Relaxed structures from a DFT study of an O vacancy holding one H in amorphous In-Ga oxide (In:Ga = 1:2)

They can include metastable forms and reference structures, such as a clean host or a free molecule. Learned potentials proposed many of the starting structures, and made any amorphous part.

A periodic cell (Ga48HIn24O107, charge -1), relaxed in HSE06:
180
Lattice="12.9683 0 0 0 12.9683 0 0 0 12.9683" pbc="T T T"
O 6.567 12.579 0.039
O 11.026 10.165 0.124
In 8.595 6.085 0.345
In 10.224 3.106 0.457
O 10.339 7.218 0.505
O 6.556 5.278 0.584
O 3.657 11.174 0.594
Ga 4.832 12.534 0.633
Ga 4.358 2.517 0.747
O 12.062 4.944 0.82
In 4.402 5.991 0.775
Ga 1.183 11.683 0.784
O 9.331 12.056 0.82
Ga 8.079 0.435 0.894
O 5.37 8.818 1.023
O 1.075 9.867 1.036
Ga 0.766 4.184 1.134
Ga 12.445 1.192 1.152
O 12.39 12.311 1.176
O 1.782 0.27 1.419
Ga 7.323 9.191 1.374
Ga 11.719 6.601 1.551
O 6.007 2.359 1.659
O 8.852 4.273 1.676
Ga 10.985 11.157 1.721
O 10.735 1.645 1.801
Ga 6.95 3.942 1.757
O 7.76 7.382 1.815
O 3.172 7.373 1.91
O 0.416 2.592 2.043
O 3.252 2.466 2.203
O 1.797 5.005 2.389
O 4.622 0.012 2.461
O 0.083 7.351 2.546
O 6.578 10.723 2.488
O 4.836 5.199 2.619
Ga 4.384 8.559 2.601
O 8.864 9.505 2.56
Ga 2.854 0.763 2.749
O 7.92 0.507 2.783
Ga 0.48 9.284 2.779
O 11.694 9.788 2.935
O 10.464 6.345 3.036
Ga 1.808 6.742 3.13
Ga 8.997 7.765 3.208
Ga 5.18 11.434 3.426
In 8.341 11.4 3.375
O 10.384 11.918 3.367
O 1.208 10.95 3.543
In 6.099 1.377 3.641
In 3.372 4.055 3.586
O 7.033 4.255 3.571
O 3.995 10.083 3.636
In 10.231 1.042 3.684
In 9.087 4.672 3.761
Ga 0.243 2.612 3.888
Ga 6.141 5.935 3.854
O 5.495 7.757 3.855
O 1.755 8.464 3.95
O 12.411 0.999 4.165
O 9.914 2.958 4.402
O 8.013 6.534 4.354
O 2.463 0.42 4.509
O 12.385 4.088 4.571
O 4.373 2.455 4.696
O 2.492 5.661 4.74
Ga 11.294 6.637 4.698
Ga 2.345 10.035 4.774
O 5.822 12.485 4.761
O 1.793 3.036 4.926
O 10.069 8.07 4.934
In 10.933 10.107 4.871
In 0.572 12.414 4.868
O 8.906 10.624 5.236
O 7.017 2.151 5.311
O 5.178 5.31 5.296
O 0.004 6.527 5.299
Ga 0.892 4.81 5.517
O 9.611 0.478 5.633
In 5.331 8.6 5.721
Ga 2.958 1.678 5.835
O 10.199 5.528 5.752
O 12.518 9.193 6.037
In 5.595 3.446 6.09
Ga 8.808 6.891 6.139
O 3.377 9.195 6.085
In 10.932 3.523 6.158
O 1.528 11.124 6.207
Ga 3.666 5.958 6.333
O 11.871 11.748 6.264
Ga 8.271 1.468 6.412
O 7.455 8.227 6.477
Ga 0.553 7.715 6.635
Ga 7.9 10.007 6.578
O 6.098 10.359 6.556
Ga 10.94 0.268 6.88
In 5.461 12.283 6.876
O 11.913 1.837 6.973
O 4.38 1.087 7.116
O 2.017 6.561 7.08
O 9.168 2.871 7.154
O 0.295 4.14 7.18
O 3.78 4.271 7.186
O 7.753 5.748 7.175
O 4.823 7.199 7.169
O 1.731 1.196 7.294
Ga 0.051 10.524 7.355
O 7.383 0.218 7.478
Ga 2.99 9.717 7.79
O 9.702 7.774 7.937
O 3.621 11.456 7.869
Ga 0.426 2.372 8.07
O 6.147 3.136 8.061
O 12.572 6.901 8.112
O 1.269 9.04 8.065
O 8.789 10.531 8.096
In 6.614 7.136 8.225
In 8.033 4.098 8.358
Ga 2.324 12.695 8.355
O 10.068 0.017 8.491
In 1.297 5.386 8.647
Ga 10.847 6.591 8.724
O 11.826 9.7 8.736
Ga 4.667 4.442 8.803
Ga 10.033 9.383 8.817
O 0.793 11.699 8.84
Ga 8.31 12.229 8.761
O 10.012 5.027 8.892
In 5.014 1.454 9.123
O 3.976 9.022 9.233
O 6.143 11.706 9.17
O 6.111 5.486 9.35
O 1.252 3.455 9.514
Ga 0.082 8.315 9.488
O 12.583 1.427 9.607
O 3.235 5.444 9.643
O 6.768 8.71 9.631
Ga 5.455 10.061 9.625
O 3.227 0.385 9.86
Ga 10.961 0.58 10.039
O 8.665 3.043 10.045
O 4.368 3.131 10.056
O 1.23 6.971 10.261
O 11.515 7.195 10.407
Ga 10.117 4.115 10.478
In 3.386 7.347 10.457
O 6.419 1.097 10.6
O 9.573 9.23 10.632
Ga 0.143 11.362 10.565
O 8.323 12.038 10.618
O 11.961 4.136 10.668
O 11.391 11.924 10.823
H 10.117 1.454 10.97
Ga 0.047 2.588 11.014
O 0.272 9.534 11.007
In 2.784 3.813 11.146
Ga 6.529 12.259 11.101
Ga 7.841 8.496 11.154
Ga 7.375 2.587 11.367
In 6.293 5.047 11.429
O 7.853 6.72 11.449
O 5.369 10.635 11.394
Ga 2.554 0.526 11.579
In 12.756 5.796 11.655
O 1.689 2.096 11.777
O 4.763 6.549 11.797
O 1.371 12.054 11.853
In 11.102 8.456 12.042
O 2.97 8.727 12.024
In 9.595 11.125 11.952
O 9.668 4.616 12.149
O 1.372 4.706 12.413
Ga 1.207 8.827 12.5
O 12.043 2.155 12.576
O 7.872 9.608 12.611
O 4.058 0.969 12.675
Ga 4.369 9.749 12.707
O 8.399 1.932 12.849
O 4.089 4.052 12.825
O 12.924 7.519 12.816

A periodic cell (Ga48HIn24O107, charge +1), relaxed in r2SCAN:
180
Lattice="12.9683 0 0 0 12.9683 0 0 0 12.9683" pbc="T T T"
O 11.031 10.16 0.094
O 6.453 12.501 0.094
In 8.776 5.958 0.296
In 10.111 2.869 0.521
O 10.39 7.216 0.452
O 3.469 11.215 0.597
In 3.665 5.858 0.745
Ga 4.708 12.543 0.657
Ga 4.349 2.479 0.797
O 12.262 4.957 0.752
Ga 1.344 11.65 0.839
Ga 7.961 0.232 1.013
O 5.342 8.961 0.981
O 9.251 11.892 0.965
Ga 0.937 4.202 1.107
O 1.125 9.839 1.147
O 12.469 12.174 1.238
Ga 7.28 9.122 1.315
Ga 11.795 6.606 1.489
Ga 6.763 3.941 1.615
O 8.672 4.227 1.636
O 1.683 0.283 1.69
O 5.991 2.242 1.675
O 7.718 7.233 1.666
Ga 11.03 11.082 1.731
O 10.959 1.542 1.767
Ga 12.761 0.902 1.898
O 5.436 5.342 1.872
O 3.113 7.49 1.987
O 0.491 2.702 2.084
O 2.183 5.077 2.194
O 3.294 2.499 2.302
O 8.792 9.392 2.485
O 4.612 12.964 2.482
Ga 4.395 8.666 2.55
O 6.57 10.738 2.555
O 0.074 7.263 2.66
O 7.985 0.497 2.879
Ga 2.935 0.79 2.894
O 10.441 6.275 2.892
Ga 0.472 9.314 2.875
O 11.647 9.669 2.912
Ga 8.997 7.665 3.09
Ga 1.809 6.805 3.203
In 8.394 11.294 3.357
O 10.449 11.881 3.405
Ga 6.178 6.028 3.522
Ga 5.207 11.481 3.517
O 6.911 4.15 3.57
O 3.971 10.143 3.643
In 10.145 0.999 3.686
In 6.184 1.446 3.737
In 3.435 4.029 3.741
In 8.975 4.567 3.737
O 5.529 7.83 3.739
O 1.139 10.974 3.698
O 12.61 0.95 3.886
Ga 0.309 2.693 3.962
O 1.685 8.484 4.088
O 7.923 6.523 4.223
O 10.002 2.925 4.36
O 2.63 0.341 4.632
O 12.421 4.142 4.61
Ga 11.256 6.595 4.56
O 2.356 5.68 4.67
O 4.525 2.477 4.803
O 4.904 5.33 4.789
O 10.04 8.026 4.834
Ga 2.37 10.059 4.829
O 5.82 12.559 4.844
O 1.899 2.98 4.924
In 10.957 10.062 4.881
In 0.685 12.49 5.091
O 8.95 10.606 5.252
O 7.171 2.239 5.378
O 12.837 6.558 5.396
O 10.024 5.478 5.484
Ga 0.85 4.939 5.575
In 5.393 8.629 5.646
O 9.629 0.481 5.703
Ga 3.134 1.665 5.891
In 5.873 3.767 5.963
Ga 8.765 6.825 6.035
O 3.454 9.216 6.101
O 12.479 9.262 6.104
In 10.873 3.616 6.221
Ga 3.637 6.029 6.233
O 1.625 11.081 6.374
O 11.971 11.85 6.363
Ga 8.314 1.481 6.543
O 7.512 8.208 6.465
Ga 7.953 10.007 6.608
O 6.149 10.352 6.591
O 12.015 1.857 6.719
Ga 0.51 7.765 6.662
Ga 10.973 0.336 6.941
O 7.613 5.576 6.986
O 2.015 6.586 7.012
O 4.953 7.102 6.989
In 5.515 12.281 6.968
O 3.98 4.373 7.05
O 4.388 1.044 7.25
O 1.76 1.076 7.185
O 0.625 4.088 7.181
O 9.226 2.854 7.342
Ga 0.038 10.55 7.459
O 7.424 0.221 7.577
H 11.224 4.865 7.646
Ga 0.525 2.33 7.844
Ga 2.949 9.783 7.768
O 9.725 7.565 7.898
O 6.16 3.191 8.023
O 12.619 6.897 8.146
O 1.257 9.038 8.104
O 8.866 10.492 8.132
O 3.695 11.459 8.07
In 6.684 7.115 8.162
Ga 2.35 12.703 8.429
In 8.026 4.111 8.514
O 10.083 0.157 8.591
Ga 4.738 4.498 8.736
In 1.318 5.428 8.666
Ga 10.873 6.251 8.657
Ga 10.034 9.181 8.788
O 11.79 9.704 8.791
Ga 8.365 12.188 8.829
O 0.813 11.698 8.942
O 4.003 8.971 9.14
In 5.04 1.566 9.169
O 6.251 11.655 9.214
O 12.691 1.419 9.34
O 6.205 5.508 9.412
O 1.435 3.423 9.494
O 9.59 5.192 9.467
Ga 0.014 8.288 9.502
O 3.311 5.508 9.562
Ga 5.432 10.043 9.592
O 6.734 8.644 9.652
O 3.114 0.622 9.904
Ga 11.091 0.684 10.059
O 4.579 3.304 10.163
O 8.493 2.96 10.254
O 1.238 6.994 10.288
O 12.106 4.358 10.429
O 11.533 7.189 10.373
In 3.311 7.429 10.407
Ga 10.183 3.859 10.619
O 9.526 9.176 10.613
Ga 0.013 2.713 10.659
Ga 0.106 11.379 10.65
O 8.339 12.155 10.707
O 6.27 1.093 10.79
O 11.383 12.066 10.925
In 2.799 3.799 11.101
O 0.194 9.548 11.072
Ga 6.491 12.211 11.131
O 11.048 2.146 11.243
Ga 7.823 8.485 11.164
O 5.265 10.668 11.36
In 6.038 5.41 11.477
Ga 2.367 0.668 11.597
Ga 7.419 2.353 11.586
In 12.826 5.845 11.67
O 7.687 6.733 11.661
O 1.356 2.207 11.889
O 1.34 12.113 11.922
O 4.498 6.643 11.959
In 11.123 8.465 11.973
O 2.896 8.823 11.978
In 9.553 11.108 11.998
O 9.949 4.499 12.306
O 1.658 4.973 12.47
O 6.876 3.901 12.567
Ga 1.168 8.873 12.558
O 7.817 9.651 12.575
O 3.862 0.982 12.745
Ga 4.278 9.811 12.681
O 4.085 3.965 12.8
O 8.471 1.625 12.92
O 12.94 7.537 12.899

A periodic cell (Ga48HIn24O107, charge +1), relaxed in HSE06:
180
Lattice="12.9683 0 0 0 12.9683 0 0 0 12.9683" pbc="T T T"
O 11.024 10.167 0.084
O 6.439 12.508 0.077
In 8.812 5.97 0.313
O 10.419 7.221 0.439
In 10.055 2.856 0.528
O 3.473 11.218 0.577
Ga 4.699 12.548 0.649
Ga 4.328 2.474 0.821
O 12.281 4.993 0.756
In 3.689 5.848 0.766
Ga 1.318 11.665 0.829
O 9.253 11.906 0.93
Ga 7.944 0.216 1.005
O 5.364 8.973 0.999
Ga 0.936 4.224 1.119
O 1.116 9.856 1.127
O 12.452 12.198 1.228
Ga 7.308 9.123 1.306
Ga 11.811 6.625 1.493
Ga 6.751 3.946 1.614
O 8.658 4.24 1.638
O 1.666 0.283 1.694
O 5.968 2.253 1.698
O 7.755 7.248 1.651
Ga 11.026 11.095 1.721
O 10.946 1.569 1.768
Ga 12.747 0.922 1.893
O 5.463 5.362 1.873
O 3.144 7.476 2.004
O 0.478 2.718 2.088
O 2.196 5.075 2.206
O 3.284 2.483 2.328
O 8.79 9.391 2.506
O 4.596 12.95 2.475
O 0.115 7.294 2.623
Ga 4.427 8.649 2.564
O 6.587 10.751 2.571
O 7.971 0.489 2.869
Ga 2.924 0.771 2.897
O 10.454 6.295 2.893
Ga 0.488 9.307 2.859
O 11.667 9.701 2.921
Ga 8.989 7.657 3.099
Ga 1.827 6.806 3.208
In 8.4 11.289 3.369
O 10.427 11.895 3.378
Ga 5.211 11.482 3.516
O 6.906 4.137 3.566
Ga 6.16 5.989 3.559
O 3.997 10.127 3.648
In 10.123 1.002 3.668
In 6.174 1.439 3.736
In 8.95 4.559 3.739
O 1.174 10.956 3.664
In 3.393 4 3.766
O 5.521 7.796 3.773
O 12.602 0.944 3.874
Ga 0.294 2.686 3.966
O 1.69 8.479 4.095
O 7.914 6.51 4.223
O 9.977 2.922 4.352
O 2.595 0.326 4.629
O 12.407 4.123 4.635
Ga 11.229 6.571 4.579
O 2.339 5.664 4.679
O 4.492 2.446 4.814
O 4.883 5.273 4.803
O 10.026 8.009 4.843
Ga 2.386 10.047 4.824
O 5.784 12.575 4.842
O 1.879 2.956 4.925
In 10.954 10.023 4.872
In 0.663 12.444 5.032
O 8.976 10.599 5.252
O 7.135 2.225 5.387
O 12.823 6.555 5.386
O 9.996 5.463 5.476
Ga 0.829 4.936 5.582
O 9.627 0.493 5.686
In 5.399 8.633 5.654
Ga 3.113 1.625 5.895
In 5.798 3.693 5.999
Ga 8.758 6.823 6.048
O 3.474 9.232 6.107
O 12.467 9.253 6.102
In 10.841 3.603 6.217
Ga 3.636 6.017 6.241
O 1.606 11.071 6.335
O 11.978 11.853 6.339
Ga 8.3 1.468 6.532
O 7.514 8.212 6.481
O 6.173 10.369 6.533
Ga 7.967 10.004 6.603
O 12.005 1.863 6.712
Ga 0.501 7.759 6.658
Ga 10.977 0.332 6.913
O 7.644 5.608 7.04
O 2.018 6.598 7.005
O 4.962 7.096 6.971
In 5.517 12.271 6.973
O 3.979 4.382 7.085
O 1.782 1.098 7.218
O 0.681 4.088 7.192
O 4.409 1.039 7.255
O 9.197 2.845 7.328
Ga 0.045 10.55 7.439
O 7.438 0.187 7.561
H 11.252 4.842 7.612
Ga 0.515 2.336 7.821
Ga 2.957 9.774 7.774
O 9.761 7.571 7.897
O 6.156 3.204 8.044
O 3.674 11.462 8.043
O 12.634 6.885 8.149
O 1.26 9.043 8.089
O 8.876 10.483 8.127
In 6.67 7.11 8.165
Ga 2.344 12.702 8.436
In 8.034 4.11 8.513
O 10.101 0.156 8.57
In 1.353 5.445 8.663
Ga 10.89 6.26 8.666
Ga 4.741 4.506 8.768
Ga 10.054 9.181 8.785
O 11.805 9.705 8.778
Ga 8.392 12.182 8.815
O 0.808 11.705 8.928
In 5.002 1.568 9.181
O 4.008 8.969 9.153
O 6.235 11.632 9.206
O 12.703 1.457 9.329
O 9.627 5.167 9.443
O 6.204 5.516 9.434
O 1.43 3.488 9.536
Ga 0.028 8.295 9.494
O 3.328 5.534 9.572
Ga 5.446 10.02 9.615
O 6.741 8.622 9.662
O 3.111 0.605 9.912
Ga 11.11 0.697 10.033
O 4.539 3.293 10.162
O 8.469 2.998 10.269
O 1.255 7.01 10.281
O 11.552 7.21 10.369
In 3.322 7.431 10.431
O 12.096 4.376 10.485
Ga 10.184 3.862 10.635
O 9.545 9.18 10.609
Ga 0.11 11.386 10.637
Ga 0.015 2.742 10.656
O 8.336 12.136 10.686
O 6.266 1.089 10.765
O 11.39 12.079 10.9
In 2.793 3.82 11.125
O 0.216 9.564 11.057
Ga 6.49 12.21 11.11
O 11.033 2.148 11.207
Ga 7.852 8.488 11.16
O 5.287 10.652 11.37
In 6.083 5.455 11.492
Ga 2.36 0.679 11.6
Ga 7.391 2.362 11.578
In 12.856 5.865 11.673
O 7.73 6.741 11.674
O 1.35 2.211 11.878
O 1.329 12.127 11.917
O 4.506 6.624 11.974
In 11.142 8.475 11.97
O 2.917 8.815 11.995
In 9.562 11.118 11.982
O 9.926 4.479 12.325
O 1.66 4.987 12.485
Ga 1.182 8.892 12.543
O 6.832 3.897 12.564
O 7.837 9.648 12.569
Ga 4.295 9.812 12.695
O 3.849 0.988 12.754
O 4.05 3.955 12.834
O 8.431 1.629 12.922
O 12.951 7.562 12.875

A periodic cell (Ga48HIn24O107, charge +1), relaxed in r2SCAN:
180
Lattice="12.9683 0 0 0 12.9683 0 0 0 12.9683" pbc="T T T"
In 8.799 5.875 0.12
O 11.05 10.233 0.091
O 6.516 12.52 0.103
In 10.244 2.944 0.446
O 10.378 7.156 0.457
O 3.529 11.207 0.641
Ga 4.329 2.492 0.742
In 3.649 5.866 0.742
Ga 4.79 12.512 0.726
O 12.21 4.96 0.762
Ga 1.264 11.723 0.838
O 9.283 11.943 0.945
Ga 8.019 0.31 0.997
O 5.34 8.911 0.961
Ga 0.904 4.207 1.121
O 1.076 9.907 1.1
Ga 12.598 1.185 1.247
O 12.428 12.297 1.216
Ga 7.269 9.056 1.273
O 1.699 0.392 1.49
O 8.734 4.249 1.54
Ga 11.775 6.594 1.527
O 6.004 2.267 1.579
Ga 6.774 3.974 1.565
O 7.76 7.169 1.562
Ga 11.035 11.164 1.731
O 5.434 5.362 1.846
O 10.848 1.639 1.881
O 3.114 7.489 2.004
O 0.482 2.703 2.109
O 2.142 5.097 2.208
O 3.288 2.538 2.255
O 4.575 0.029 2.527
Ga 4.419 8.649 2.547
O 8.72 9.348 2.492
O 6.509 10.755 2.532
O 0.087 7.3 2.598
Ga 2.844 0.825 2.812
Ga 0.452 9.327 2.823
O 7.943 0.498 2.856
O 11.63 9.692 2.883
O 10.454 6.229 2.951
Ga 8.988 7.603 3.007
Ga 1.79 6.821 3.216
In 8.351 11.303 3.296
O 10.409 11.854 3.411
O 6.933 4.119 3.479
Ga 6.159 5.975 3.514
Ga 5.178 11.488 3.539
O 1.157 11 3.617
In 10.235 0.98 3.742
In 6.138 1.439 3.667
In 3.367 4.039 3.731
In 8.999 4.517 3.672
O 5.556 7.797 3.73
O 4 10.095 3.705
Ga 0.234 2.647 3.955
O 1.642 8.508 4.056
O 12.432 1.018 4.189
O 7.956 6.438 4.166
O 9.909 2.908 4.452
O 2.485 0.447 4.566
O 12.358 4.133 4.588
Ga 11.222 6.543 4.646
O 2.344 5.709 4.695
O 4.425 2.455 4.758
O 4.896 5.285 4.773
Ga 2.325 10.06 4.809
O 9.996 7.984 4.851
In 10.902 10.052 4.853
O 5.793 12.568 4.857
O 1.799 3.087 5.002
In 0.595 12.472 5.015
O 8.892 10.606 5.203
O 7.091 2.227 5.33
O 12.859 6.551 5.349
Ga 0.805 4.877 5.609
In 5.309 8.65 5.609
O 9.587 0.465 5.714
O 10.092 5.473 5.715
Ga 3.024 1.689 5.896
In 5.74 3.682 5.937
Ga 8.704 6.83 5.938
O 3.352 9.156 6.1
O 12.413 9.226 6.093
In 10.912 3.52 6.225
Ga 3.574 6.037 6.24
O 1.548 11.079 6.309
O 11.884 11.794 6.34
O 7.472 8.233 6.383
Ga 8.265 1.496 6.478
Ga 7.882 10.03 6.55
O 6.073 10.353 6.598
Ga 0.426 7.732 6.677
O 7.569 5.685 6.938
Ga 10.913 0.27 6.97
O 1.905 6.497 7.048
O 4.904 7.11 6.969
In 5.459 12.309 6.96
O 11.897 1.83 7.051
O 3.906 4.379 7.051
O 1.697 1.141 7.236
O 4.351 1.1 7.213
O 0.149 4.145 7.234
O 9.167 2.859 7.317
Ga 12.949 10.55 7.419
O 7.349 0.316 7.604
Ga 2.889 9.788 7.751
O 6.155 3.253 7.964
O 3.623 11.474 7.979
Ga 0.48 2.365 8.068
In 6.666 7.223 8.129
O 9.502 7.638 8.147
O 1.194 9.015 8.084
O 8.767 10.534 8.09
O 12.448 6.893 8.156
In 8.02 4.252 8.351
Ga 2.31 12.731 8.411
O 10.019 0.11 8.594
Ga 4.745 4.549 8.697
In 1.213 5.388 8.693
Ga 9.95 9.315 8.826
O 11.728 9.714 8.764
Ga 8.294 12.215 8.807
Ga 10.751 6.484 8.861
O 0.774 11.705 8.898
In 5.037 1.593 9.138
O 9.982 4.85 9.05
O 3.952 9.011 9.13
O 6.17 11.712 9.192
O 1.562 3.417 9.35
O 6.243 5.561 9.351
Ga 12.941 8.347 9.509
O 12.799 1.394 9.639
H 8.326 2.127 9.594
O 3.315 5.551 9.561
O 6.701 8.715 9.643
Ga 5.38 10.091 9.579
O 3.208 0.549 9.87
Ga 10.954 0.971 10.028
O 8.196 2.941 10.107
O 4.67 3.364 10.14
O 1.171 7.006 10.248
Ga 10.438 3.561 10.377
In 3.254 7.467 10.396
O 11.472 7.176 10.476
O 12.3 4.17 10.58
Ga 0.032 11.528 10.62
O 9.531 9.278 10.657
O 8.277 12.146 10.68
O 6.254 1.109 10.789
O 11.321 12.274 10.914
In 2.866 3.871 11.04
O 0.131 9.638 11.028
Ga 0.153 2.543 11.075
Ga 7.811 8.554 11.147
Ga 6.458 12.223 11.153
In 6.001 5.483 11.42
O 5.247 10.684 11.359
O 7.734 6.753 11.518
Ga 2.552 0.581 11.596
Ga 7.293 2.379 11.682
In 12.814 5.835 11.706
O 1.79 2.232 11.868
O 4.47 6.698 11.948
O 1.343 12.145 11.889
O 9.864 4.355 11.97
In 11.085 8.508 12.048
O 2.858 8.867 11.955
In 9.622 11.241 11.953
O 6.919 4.01 12.518
O 1.656 4.968 12.489
Ga 1.118 8.958 12.505
O 12.131 2.082 12.606
O 7.798 9.667 12.579
O 4.019 0.932 12.732
Ga 4.269 9.811 12.686
O 8.53 1.664 12.832
O 4.148 4.014 12.762
O 12.925 7.584 12.858

A periodic cell (Ga48HIn24O107, charge +1), relaxed in HSE06:
180
Lattice="12.9683 0 0 0 12.9683 0 0 0 12.9683" pbc="T T T"
In 8.844 5.886 0.134
O 11.047 10.241 0.08
O 6.499 12.517 0.087
In 10.187 2.899 0.411
O 10.412 7.168 0.447
O 3.553 11.199 0.624
Ga 4.78 12.518 0.72
Ga 4.306 2.487 0.772
O 12.241 4.998 0.755
In 3.672 5.86 0.762
Ga 1.221 11.739 0.834
O 9.292 11.957 0.9
Ga 7.997 0.281 0.99
O 5.367 8.908 0.981
Ga 0.912 4.228 1.125
O 1.07 9.925 1.087
Ga 12.567 1.211 1.219
O 12.406 12.323 1.216
Ga 7.299 9.029 1.259
O 1.694 0.383 1.499
O 8.715 4.25 1.517
Ga 11.791 6.606 1.53
O 5.977 2.276 1.611
Ga 6.76 3.975 1.553
O 7.803 7.165 1.555
Ga 11.019 11.174 1.718
O 5.459 5.384 1.84
O 10.829 1.659 1.871
O 3.141 7.475 2.025
O 0.463 2.713 2.091
O 2.152 5.096 2.223
O 3.273 2.524 2.286
O 4.564 0.02 2.525
O 8.711 9.338 2.509
O 0.111 7.317 2.583
Ga 4.447 8.635 2.563
O 6.514 10.758 2.567
O 7.92 0.473 2.845
Ga 2.836 0.806 2.82
Ga 0.465 9.328 2.814
O 10.463 6.23 2.948
O 11.647 9.723 2.892
Ga 8.987 7.595 3.023
Ga 1.803 6.824 3.226
In 8.343 11.285 3.319
O 10.375 11.857 3.385
O 6.935 4.122 3.464
Ga 6.146 5.942 3.541
Ga 5.171 11.488 3.545
In 8.982 4.519 3.633
O 1.178 10.988 3.596
In 10.219 0.972 3.716
In 6.128 1.422 3.668
O 4.008 10.084 3.7
In 3.335 4.016 3.754
O 5.551 7.767 3.761
Ga 0.213 2.628 3.934
O 1.642 8.506 4.066
O 12.41 1.006 4.181
O 7.957 6.426 4.171
O 9.868 2.903 4.402
O 2.447 0.439 4.568
O 12.325 4.098 4.602
O 2.327 5.694 4.716
Ga 11.214 6.514 4.655
O 4.385 2.431 4.781
O 4.878 5.233 4.78
In 10.904 10.018 4.846
Ga 2.335 10.056 4.809
O 9.998 7.962 4.85
O 5.742 12.581 4.866
O 1.767 3.071 4.973
In 0.568 12.439 4.964
O 8.921 10.592 5.211
O 7.054 2.216 5.331
O 12.853 6.528 5.355
Ga 0.786 4.842 5.586
In 5.324 8.656 5.616
O 9.603 0.497 5.702
O 10.083 5.452 5.708
Ga 3.004 1.653 5.902
Ga 8.706 6.82 5.943
In 5.677 3.625 5.97
O 3.383 9.191 6.105
O 12.405 9.222 6.093
In 10.85 3.483 6.171
Ga 3.571 6.037 6.252
O 1.529 11.084 6.273
O 11.892 11.809 6.333
O 7.486 8.23 6.399
Ga 8.244 1.48 6.463
Ga 7.904 10.021 6.557
O 6.102 10.363 6.554
Ga 0.427 7.728 6.673
O 4.925 7.105 6.944
Ga 10.931 0.293 6.954
O 11.894 1.874 7.042
O 7.605 5.707 6.986
In 5.457 12.293 6.971
O 3.894 4.396 7.085
O 1.945 6.579 7.069
O 4.364 1.088 7.227
O 0.251 4.163 7.241
O 1.72 1.182 7.276
O 9.136 2.855 7.291
Ga 12.959 10.558 7.404
O 7.363 0.275 7.579
Ga 2.902 9.779 7.761
O 6.145 3.268 7.976
O 3.599 11.479 7.965
Ga 0.486 2.404 8.071
In 6.658 7.21 8.128
O 9.55 7.649 8.147
O 1.197 9.046 8.078
O 8.786 10.529 8.092
O 12.472 6.896 8.16
In 8.022 4.239 8.351
Ga 2.3 12.735 8.421
O 10.033 0.13 8.576
Ga 4.749 4.549 8.726
In 1.272 5.42 8.677
Ga 9.977 9.317 8.825
O 11.748 9.725 8.761
Ga 8.326 12.216 8.792
Ga 10.774 6.485 8.868
O 0.764 11.726 8.89
O 9.975 4.862 9.06
O 3.968 9.001 9.139
In 4.986 1.582 9.157
O 6.159 11.683 9.183
O 1.519 3.467 9.42
O 6.239 5.564 9.372
Ga 12.961 8.36 9.5
O 12.79 1.436 9.626
H 8.349 2.122 9.603
O 3.331 5.563 9.582
O 6.721 8.686 9.643
Ga 5.404 10.061 9.596
O 3.187 0.536 9.889
Ga 10.96 0.993 10.016
O 8.174 2.932 10.098
O 4.628 3.341 10.136
O 1.195 7.025 10.239
Ga 10.44 3.588 10.387
In 3.27 7.467 10.418
O 11.499 7.197 10.473
O 12.269 4.203 10.627
Ga 0.034 11.535 10.608
O 9.555 9.284 10.657
O 8.278 12.132 10.66
O 6.235 1.091 10.769
O 11.325 12.287 10.892
O 0.156 9.655 11.018
Ga 0.149 2.582 11.063
In 2.863 3.883 11.069
Ga 7.846 8.553 11.138
Ga 6.462 12.21 11.134
In 6.05 5.53 11.434
O 5.282 10.654 11.364
O 7.772 6.758 11.539
Ga 2.531 0.595 11.613
Ga 7.26 2.372 11.661
In 12.851 5.864 11.704
O 1.77 2.242 11.876
In 9.646 11.258 11.928
O 1.325 12.159 11.893
O 9.823 4.339 11.981
O 4.481 6.678 11.961
In 11.114 8.519 12.046
O 2.886 8.859 11.971
O 6.861 3.986 12.503
O 1.664 4.985 12.497
Ga 1.142 8.981 12.493
O 12.097 2.081 12.579
O 7.813 9.648 12.575
O 4.001 0.941 12.745
Ga 4.301 9.804 12.698
O 8.478 1.655 12.83
O 4.11 4.003 12.801
O 12.949 7.611 12.84
